Relaxed point defects in Mn2NSc (P4/nmm)

Each is one defect in a periodic cell, named by the atoms that it adds and removes. Nearby atoms may have rearranged, and its site needn't be the most stable one. Unless it was free, the lattice is the bulk crystal's, which may come from another functional.

One N vacancy (Mn36N17Sc18, net moment 1.4 μB), relaxed in r2SCAN:
71
Lattice="9.5242 0 0 0 9.5242 0 0 0 10.269" pbc="T T T"
Mn 2.407 2.407 0.77
Mn 5.556 2.375 0.775
Mn 8.705 2.407 0.77
Mn 2.375 5.556 0.775
Mn 5.556 5.556 0.775
Mn 8.736 5.556 0.775
Mn 2.407 8.705 0.77
Mn 5.556 8.736 0.775
Mn 8.705 8.705 0.77
Mn 0.794 0.794 1.981
Mn 3.945 0.794 2.046
Mn 7.167 0.794 2.046
Mn 0.794 3.945 2.046
Mn 3.987 3.987 2.041
Mn 7.125 3.987 2.041
Mn 3.987 7.125 2.041
Mn 7.125 7.125 2.041
Mn 0.794 7.167 2.046
N 3.947 0.794 4.022
N 7.164 0.794 4.022
Sc 2.43 2.43 4.047
Sc 8.681 2.43 4.047
N 0.794 3.947 4.022
N 3.967 3.967 4.027
N 7.145 3.967 4.027
N 3.967 7.145 4.027
N 7.145 7.145 4.027
N 0.794 7.164 4.022
Sc 2.43 8.681 4.047
Sc 8.681 8.681 4.047
Sc 5.556 2.379 4.053
Sc 2.379 5.556 4.053
Sc 5.556 5.556 4.063
Sc 8.733 5.556 4.053
Sc 5.556 8.733 4.053
Sc 3.96 0.794 6.211
Sc 7.152 0.794 6.211
N 2.375 2.375 6.242
N 5.556 2.381 6.248
N 8.736 2.375 6.242
Sc 0.794 3.96 6.211
Sc 3.97 3.97 6.222
Sc 7.142 3.97 6.222
N 2.381 5.556 6.248
N 8.73 5.556 6.248
Sc 3.97 7.142 6.222
Sc 7.142 7.142 6.222
Sc 0.794 7.152 6.211
N 2.375 8.736 6.242
N 5.556 8.73 6.248
N 8.736 8.736 6.242
N 5.556 5.556 6.253
Sc 0.794 0.794 6.351
Mn 2.396 2.396 8.235
Mn 5.556 2.381 8.226
Mn 8.715 2.396 8.235
Mn 2.381 5.556 8.226
Mn 5.556 5.556 8.225
Mn 8.73 5.556 8.226
Mn 2.396 8.715 8.235
Mn 5.556 8.73 8.226
Mn 8.715 8.715 8.235
Mn 0.794 0.794 9.493
Mn 3.966 0.794 9.494
Mn 7.146 0.794 9.494
Mn 0.794 3.966 9.494
Mn 3.981 3.981 9.494
Mn 7.131 3.981 9.494
Mn 0.794 7.146 9.494
Mn 3.981 7.131 9.494
Mn 7.131 7.131 9.494
